Relaxed structures: Pn-3m Cu2O(110) on P21/c As2S3(010)

2 cells of Cu2O(110) on 1 of As2S3(010), with [001] along [100]; the film is strained by +0.4% and −4.4% in the plane and +3.3% along its normal. The learned potential PET-MAD placed the film on the substrate, for up to three pairs of terminations. DFT then relaxed up to 6 Å on each side of the interface, with the rest of the substrate held and the rest of the film rigid, and the same atoms of each slab alone.

The interface (16 As, 64 Cu, 32 O and 24 S atoms), relaxed in r2SCAN+rVV10:
136
Lattice="4.2578 0 0 -0.0884 11.4716 0 0 0 56" pbc="T T F"
S 0.107 9.723 7.066
S 0.158 4.653 7.16
As 1.598 11.314 7.742
As 1.663 3.079 7.842
S 2.47 7.175 8.065
S 0.378 1.438 8.787
As 3.75 8.818 9.043
As 3.77 5.612 9.102
S 2.23 10.385 9.69
S 2.284 4.006 9.816
S 2.025 7.484 11.873
S 2.08 1.14 12.053
As 0.55 5.888 12.603
As 0.57 2.692 12.727
S 3.926 10.07 12.87
S 1.842 4.334 13.706
As 2.655 8.428 13.849
As 2.724 0.152 13.973
S 4.164 6.875 14.523
S 4.198 1.748 14.703
S -0.028 9.724 16.678
S 0.005 4.596 16.858
As 1.446 11.32 17.408
As 1.515 3.043 17.532
S 2.328 7.137 17.675
S 0.243 1.402 18.511
As 3.599 8.779 18.654
As 3.619 5.584 18.778
S 2.09 10.332 19.328
S 2.145 3.988 19.508
S 1.755 1.038 21.649
S 1.755 7.476 21.593
As 0.297 2.625 22.238
As 0.27 5.934 22.176
S 3.628 9.958 22.722
S 1.62 4.271 23.284
As 2.406 0.122 23.63
As 2.354 8.336 23.789
S 3.895 6.726 24.243
S 3.84 1.823 24.296
Cu 0.764 0.184 25.293
Cu 0.859 4.31 25.291
Cu 2.894 8.764 26.445
O 4.043 10.203 26.358
O 1.732 7.373 26.536
O 3.781 4.356 26.616
O 1.649 1.39 26.744
Cu 2.701 5.853 26.698
Cu 2.897 0.037 26.839
Cu 2.635 2.928 26.789
Cu 0.624 10.083 28.001
Cu 0.566 4.412 28.125
Cu 0.737 7.352 28.05
Cu 0.608 1.47 28.234
O 1.605 4.465 29.642
Cu 2.779 5.874 29.595
O 3.942 7.293 29.572
Cu 2.748 8.684 29.614
O 1.526 10.053 29.617
Cu 2.707 0.051 29.676
O 3.788 1.53 29.712
Cu 2.695 2.996 29.682
Cu 0.626 1.534 31.174
Cu 0.605 4.401 31.175
Cu 0.582 7.269 31.174
Cu 0.561 10.137 31.175
Cu 2.769 0.103 32.721
O 1.618 1.526 32.722
Cu 2.747 2.965 32.723
O 3.87 4.41 32.722
Cu 2.725 5.839 32.721
O 1.574 7.261 32.722
Cu 2.703 8.7 32.723
O 3.826 10.145 32.722
Cu 0.627 1.533 34.271
Cu 0.604 4.401 34.27
Cu 0.583 7.269 34.271
Cu 0.56 10.137 34.27
Cu 2.769 0.097 35.819
O 3.892 1.542 35.818
Cu 2.747 2.971 35.817
O 1.596 4.394 35.818
Cu 2.725 5.833 35.819
O 3.848 7.277 35.818
Cu 2.703 8.707 35.817
O 1.552 10.129 35.818
Cu 0.626 1.534 37.367
Cu 0.605 4.401 37.367
Cu 0.582 7.269 37.367
Cu 0.561 10.137 37.367
Cu 2.769 0.103 38.913
O 1.618 1.526 38.914
Cu 2.747 2.965 38.915
O 3.87 4.41 38.914
Cu 2.725 5.839 38.913
O 1.574 7.261 38.914
Cu 2.703 8.7 38.915
O 3.826 10.145 38.914
Cu 0.627 1.533 40.463
Cu 0.604 4.401 40.463
Cu 0.583 7.269 40.463
Cu 0.56 10.137 40.463
Cu 2.769 0.097 42.011
O 3.892 1.542 42.01
Cu 2.747 2.971 42.009
O 1.596 4.394 42.011
Cu 2.725 5.833 42.011
O 3.848 7.277 42.01
Cu 2.703 8.707 42.009
O 1.552 10.129 42.011
Cu 0.626 1.534 43.559
Cu 0.605 4.401 43.559
Cu 0.582 7.269 43.559
Cu 0.561 10.137 43.559
Cu 2.814 0.114 45.082
O 1.647 1.528 45.069
Cu 2.798 2.954 45.089
O 3.909 4.412 45.121
Cu 2.77 5.849 45.082
O 1.603 7.264 45.069
Cu 2.754 8.69 45.089
O 3.865 10.148 45.121
Cu 0.497 1.531 46.508
Cu 0.453 7.267 46.508
Cu 0.643 4.395 46.687
Cu 0.599 10.131 46.687
Cu 2.855 3.049 48.036
Cu 2.841 5.729 48.044
Cu 2.811 8.785 48.036
Cu 2.797 11.465 48.044
O 3.879 1.53 48.153
O 1.654 4.383 48.202
O 3.835 7.266 48.153
O 1.61 10.119 48.202
Cu 1.323 1.503 48.935
Cu 1.278 7.239 48.935

The strained slab of Pn-3m Cu2O(110) alone (64 Cu and 32 O atoms), relaxed in r2SCAN+rVV10:
96
Lattice="4.2578 0 0 -0.0884 11.4716 0 0 0 38.4" pbc="T T F"
Cu 1.251 4.601 7.63
Cu 0.614 0.055 7.899
O 1.631 1.539 8.378
Cu 2.781 2.933 8.45
O 3.824 4.418 8.374
O 1.549 7.217 8.364
O 3.751 10.08 8.411
Cu 2.843 5.97 8.54
Cu 2.623 8.657 8.549
Cu 2.743 0.077 8.906
Cu 0.603 7.243 9.919
Cu 0.634 1.617 9.961
Cu 0.424 4.382 10.04
Cu 0.519 9.998 9.971
Cu 2.755 0.081 11.531
O 3.876 1.541 11.507
Cu 2.724 2.971 11.511
O 1.563 4.39 11.496
Cu 2.721 5.817 11.49
O 3.869 7.25 11.486
Cu 2.71 8.675 11.512
O 1.546 10.098 11.515
Cu 0.613 1.514 13.045
Cu 0.591 4.382 13.046
Cu 0.568 7.25 13.045
Cu 0.547 10.118 13.046
Cu 2.756 0.084 14.592
O 1.605 1.506 14.593
Cu 2.734 2.946 14.594
O 3.857 4.39 14.593
Cu 2.712 5.82 14.592
O 1.561 7.242 14.593
Cu 2.689 8.681 14.594
O 3.812 10.126 14.593
Cu 0.613 1.514 16.142
Cu 0.591 4.382 16.142
Cu 0.569 7.25 16.142
Cu 0.546 10.118 16.142
Cu 2.756 0.078 17.69
O 3.879 1.523 17.689
Cu 2.734 2.952 17.688
O 1.583 4.374 17.689
Cu 2.712 5.813 17.69
O 3.834 7.258 17.689
Cu 2.689 8.688 17.688
O 1.539 10.11 17.689
Cu 0.613 1.514 19.238
Cu 0.591 4.382 19.238
Cu 0.568 7.25 19.238
Cu 0.547 10.118 19.238
Cu 2.756 0.084 20.784
O 1.605 1.506 20.785
Cu 2.734 2.946 20.786
O 3.857 4.39 20.785
Cu 2.712 5.82 20.784
O 1.561 7.242 20.785
Cu 2.689 8.681 20.786
O 3.812 10.126 20.785
Cu 0.613 1.514 22.334
Cu 0.591 4.382 22.334
Cu 0.569 7.25 22.334
Cu 0.546 10.118 22.334
Cu 2.756 0.078 23.882
O 3.879 1.523 23.881
Cu 2.734 2.952 23.88
O 1.583 4.374 23.881
Cu 2.712 5.813 23.882
O 3.834 7.258 23.881
Cu 2.689 8.688 23.88
O 1.539 10.11 23.881
Cu 0.613 1.514 25.43
Cu 0.591 4.382 25.43
Cu 0.568 7.25 25.43
Cu 0.547 10.118 25.43
O 1.633 1.509 26.939
O 1.589 7.245 26.939
Cu 2.801 0.094 26.953
Cu 2.785 2.935 26.96
O 3.895 4.393 26.992
Cu 2.756 5.83 26.953
Cu 2.74 8.671 26.96
O 3.851 10.129 26.992
Cu 0.484 1.512 28.379
Cu 0.439 7.248 28.379
Cu 0.63 4.376 28.558
Cu 0.586 10.111 28.558
Cu 2.842 3.03 29.907
Cu 2.828 5.71 29.915
Cu 2.798 8.766 29.907
Cu 2.784 11.445 29.915
O 3.866 1.511 30.024
O 3.822 7.247 30.024
O 1.64 4.364 30.073
O 1.596 10.1 30.073
Cu 1.309 1.484 30.806
Cu 1.265 7.22 30.806
